Relaxed surfaces of Sc5S3Se5 (P21)

Miller indices refer to the conventional cell with roughly a = 10.7 Å, b = 10.7 Å, c = 11.8 Å, beta = 116.8°. A slab's termination, or an adsorbate's site, needn't be the most stable one. Unless it was free, the lattice is the bulk crystal's, which may come from another functional.

A (001) slab with H added as an adsorbate (1 H, 12 S, 20 Sc and 20 Se atoms), relaxed in RPBE with the first 26 atoms held:
53
Lattice="10.9291 0 0 0 10.9581 0 0 0 23.3278" pbc="T T F"
S 10.773 2.452 5.127
Se 1.256 4.126 5.82
Se 4.116 6.649 5.844
Se 9.379 6.758 6.173
Se 4.073 1.344 6.269
Se 6.856 4.021 6.288
Se 6.564 9.457 6.291
S 1.459 9.792 6.402
Sc 4.207 4.049 6.486
Sc 6.722 6.836 6.497
Sc 1.515 1.281 6.647
Sc 9.525 4.24 6.579
Sc 3.957 9.283 6.566
Sc 9.573 6.967 8.894
S 9.476 9.473 8.886
Sc 1.053 9.57 8.941
Se 4.159 4.049 9.019
S 9.399 4.217 9.043
Sc 6.957 9.738 9.029
S 1.467 1.258 9.12
S 6.673 1.326 9.097
Sc 4.177 1.375 9.127
Sc 6.823 3.826 9.122
Se 6.785 6.83 9.105
Se 1.272 6.955 9.1
Se 4.06 9.58 9.132
Se 9.603 1.42 11.734
Sc 1.334 1.637 11.738
S 1.196 4.147 11.74
Sc 9.615 4.087 11.717
S 6.916 4.235 11.698
Se 9.532 6.855 11.695
Se 6.749 9.488 11.719
Se 1.332 9.605 11.72
S 3.933 1.277 11.76
Sc 1.509 6.681 11.806
Sc 6.539 6.862 11.919
S 4.024 6.995 11.951
Sc 4.122 9.509 11.952
Sc 4.187 1.397 14.215
Sc 6.854 4.098 14.191
Sc 9.463 1.317 14.285
Sc 9.453 7.011 14.282
Sc 1.267 9.627 14.338
S 6.961 6.62 14.425
Se 1.341 1.404 14.498
Se 9.496 4.107 14.518
Se 1.165 6.969 14.513
Se 3.933 9.798 14.662
Se 6.854 1.47 14.811
Se 9.625 9.639 15.006
S 4.325 3.89 15.081
H 4.725 3.504 16.319

A (001) slab with H added as an adsorbate (1 H, 12 S, 20 Sc and 20 Se atoms), relaxed in RPBE with the first 26 atoms held:
53
Lattice="10.9291 0 0 0 10.9581 0 0 0 23.3278" pbc="T T F"
S 10.773 2.452 5.127
Se 1.256 4.126 5.82
Se 4.116 6.649 5.844
Se 9.379 6.758 6.173
Se 4.073 1.344 6.269
Se 6.856 4.021 6.288
Se 6.564 9.457 6.291
S 1.459 9.792 6.402
Sc 4.207 4.049 6.486
Sc 6.722 6.836 6.497
Sc 1.515 1.281 6.647
Sc 9.525 4.24 6.579
Sc 3.957 9.283 6.566
Sc 9.573 6.967 8.894
S 9.476 9.473 8.886
Sc 1.053 9.57 8.941
Se 4.159 4.049 9.019
S 9.399 4.217 9.043
Sc 6.957 9.738 9.029
S 1.467 1.258 9.12
S 6.673 1.326 9.097
Sc 4.177 1.375 9.127
Sc 6.823 3.826 9.122
Se 6.785 6.83 9.105
Se 1.272 6.955 9.1
Se 4.06 9.58 9.132
Se 9.62 1.419 11.748
Sc 1.357 1.66 11.682
Sc 9.614 4.102 11.721
S 1.19 4.154 11.734
S 6.921 4.221 11.714
Se 9.527 6.855 11.702
Se 6.745 9.489 11.722
Se 1.332 9.602 11.727
S 3.93 1.274 11.765
Sc 1.504 6.696 11.802
Sc 6.524 6.869 11.893
S 4.016 6.985 11.945
Sc 4.117 9.496 11.955
Sc 4.002 1.369 14.244
Sc 6.854 4.202 14.218
Sc 9.688 1.373 14.272
Sc 9.437 7.069 14.274
Sc 1.306 9.59 14.339
S 6.936 6.673 14.42
Se 1.369 1.44 14.513
Se 1.131 6.96 14.54
Se 6.96 1.132 14.627
Se 9.475 4.095 14.558
Se 3.937 9.754 14.67
Se 9.647 9.696 15.045
S 4.869 3.35 15.41
H 6.944 1.147 16.108

A (001) slab with OH added as an adsorbate (1 H, 1 O, 12 S, 20 Sc and 20 Se atoms), relaxed in RPBE with the first 26 atoms held:
54
Lattice="10.9291 0 0 0 10.9581 0 0 0 23.3278" pbc="T T F"
S 10.773 2.452 5.127
Se 1.256 4.126 5.82
Se 4.116 6.649 5.844
Se 9.379 6.758 6.173
Se 4.073 1.344 6.269
Se 6.856 4.021 6.288
Se 6.564 9.457 6.291
S 1.459 9.792 6.402
Sc 4.207 4.049 6.486
Sc 6.722 6.836 6.497
Sc 1.515 1.281 6.647
Sc 9.525 4.24 6.579
Sc 3.957 9.283 6.566
Sc 9.573 6.967 8.894
S 9.476 9.473 8.886
Sc 1.053 9.57 8.941
Se 4.159 4.049 9.019
S 9.399 4.217 9.043
Sc 6.957 9.738 9.029
S 1.467 1.258 9.12
S 6.673 1.326 9.097
Sc 4.177 1.375 9.127
Sc 6.823 3.826 9.122
Se 6.785 6.83 9.105
Se 1.272 6.955 9.1
Se 4.06 9.58 9.132
S 3.903 1.251 11.726
Sc 1.358 1.658 11.698
S 1.194 4.163 11.74
S 6.944 4.247 11.663
Se 9.516 6.862 11.722
Se 6.741 9.482 11.724
Se 1.318 9.606 11.734
Se 9.625 1.413 11.753
Sc 9.587 4.099 11.75
Sc 1.49 6.701 11.809
Sc 6.523 6.85 11.923
S 4.005 6.998 11.955
Sc 4.101 9.548 11.997
H 4.054 4.181 13.23
O 4.524 3.693 13.93
Se 6.876 1.224 14.136
Sc 4.148 1.658 14.234
Sc 6.595 4.045 14.196
Sc 9.67 1.377 14.291
Sc 9.408 7.028 14.31
S 6.899 6.567 14.431
Sc 1.277 9.602 14.359
Se 1.399 1.472 14.513
Se 9.38 4.076 14.534
Se 1.125 6.949 14.527
Se 3.899 9.906 14.653
Se 9.65 9.691 15.038
S 6.066 2.185 16.014

A (001) slab with OH added as an adsorbate (1 H, 1 O, 12 S, 20 Sc and 20 Se atoms), relaxed in RPBE with the first 26 atoms held:
54
Lattice="10.9291 0 0 0 10.9581 0 0 0 23.3278" pbc="T T F"
S 10.773 2.452 5.127
Se 1.256 4.126 5.82
Se 4.116 6.649 5.844
Se 9.379 6.758 6.173
Se 4.073 1.344 6.269
Se 6.856 4.021 6.288
Se 6.564 9.457 6.291
S 1.459 9.792 6.402
Sc 4.207 4.049 6.486
Sc 6.722 6.836 6.497
Sc 1.515 1.281 6.647
Sc 9.525 4.24 6.579
Sc 3.957 9.283 6.566
Sc 9.573 6.967 8.894
S 9.476 9.473 8.886
Sc 1.053 9.57 8.941
Se 4.159 4.049 9.019
S 9.399 4.217 9.043
Sc 6.957 9.738 9.029
S 1.467 1.258 9.12
S 6.673 1.326 9.097
Sc 4.177 1.375 9.127
Sc 6.823 3.826 9.122
Se 6.785 6.83 9.105
Se 1.272 6.955 9.1
Se 4.06 9.58 9.132
Sc 1.277 1.582 11.735
S 1.172 4.088 11.737
S 6.899 4.262 11.702
Se 9.571 6.824 11.689
Se 6.783 9.549 11.71
Se 1.349 9.575 11.737
S 3.904 1.278 11.761
Sc 9.583 4.028 11.78
Sc 1.554 6.616 11.78
Sc 6.594 6.933 11.867
S 4.071 7.006 11.899
Sc 4.15 9.531 11.935
Se 9.565 1.383 11.976
Sc 3.996 1.398 14.238
Sc 6.766 4.371 14.189
Sc 9.544 6.898 14.281
S 6.991 6.808 14.392
Sc 1.419 9.486 14.353
Se 9.392 4.124 14.546
Se 1.288 6.837 14.474
Sc 9.686 1.226 14.642
Se 1.402 1.349 14.588
Se 4.075 9.778 14.635
S 4.416 3.771 15.099
Se 9.833 9.454 15.063
Se 6.07 2.324 15.77
O 8.47 1.19 16.149
H 8.351 0.446 16.757

A (001) slab (12 S, 20 Sc and 20 Se atoms), relaxed in RPBE with the first 26 atoms held:
52
Lattice="10.9291 0 0 0 10.9581 0 0 0 23.3278" pbc="T T F"
S 10.773 2.452 5.127
Se 1.256 4.126 5.82
Se 4.116 6.649 5.844
Se 9.379 6.758 6.173
Se 4.073 1.344 6.269
Se 6.856 4.021 6.288
Se 6.564 9.457 6.291
S 1.459 9.792 6.402
Sc 4.207 4.049 6.486
Sc 6.722 6.836 6.497
Sc 1.515 1.281 6.647
Sc 9.525 4.24 6.579
Sc 3.957 9.283 6.566
Sc 9.573 6.967 8.894
S 9.476 9.473 8.886
Sc 1.053 9.57 8.941
Se 4.159 4.049 9.019
S 9.399 4.217 9.043
Sc 6.957 9.738 9.029
S 1.467 1.258 9.12
S 6.673 1.326 9.097
Sc 4.177 1.375 9.127
Sc 6.823 3.826 9.122
Se 6.785 6.83 9.105
Se 1.272 6.955 9.1
Se 4.06 9.58 9.132
Sc 1.358 1.655 11.705
Sc 9.642 4.107 11.701
S 1.209 4.155 11.729
S 6.932 4.223 11.707
Se 9.525 6.86 11.696
Se 6.736 9.484 11.728
Se 1.321 9.61 11.722
S 3.935 1.264 11.785
Se 9.624 1.433 11.808
Sc 1.492 6.701 11.799
Sc 6.517 6.869 11.887
S 4.011 6.966 11.941
Sc 4.109 9.472 11.934
Sc 4.06 1.24 14.249
Sc 6.98 4.2 14.18
Sc 9.669 1.432 14.341
Sc 9.42 7.157 14.262
Sc 1.256 9.604 14.331
S 6.923 6.647 14.426
Se 1.391 1.461 14.539
Se 1.099 6.983 14.536
Se 9.538 4.138 14.558
Se 3.914 9.681 14.655
Se 6.723 1.353 15.012
Se 9.579 9.791 14.984
S 5.309 3.029 15.699
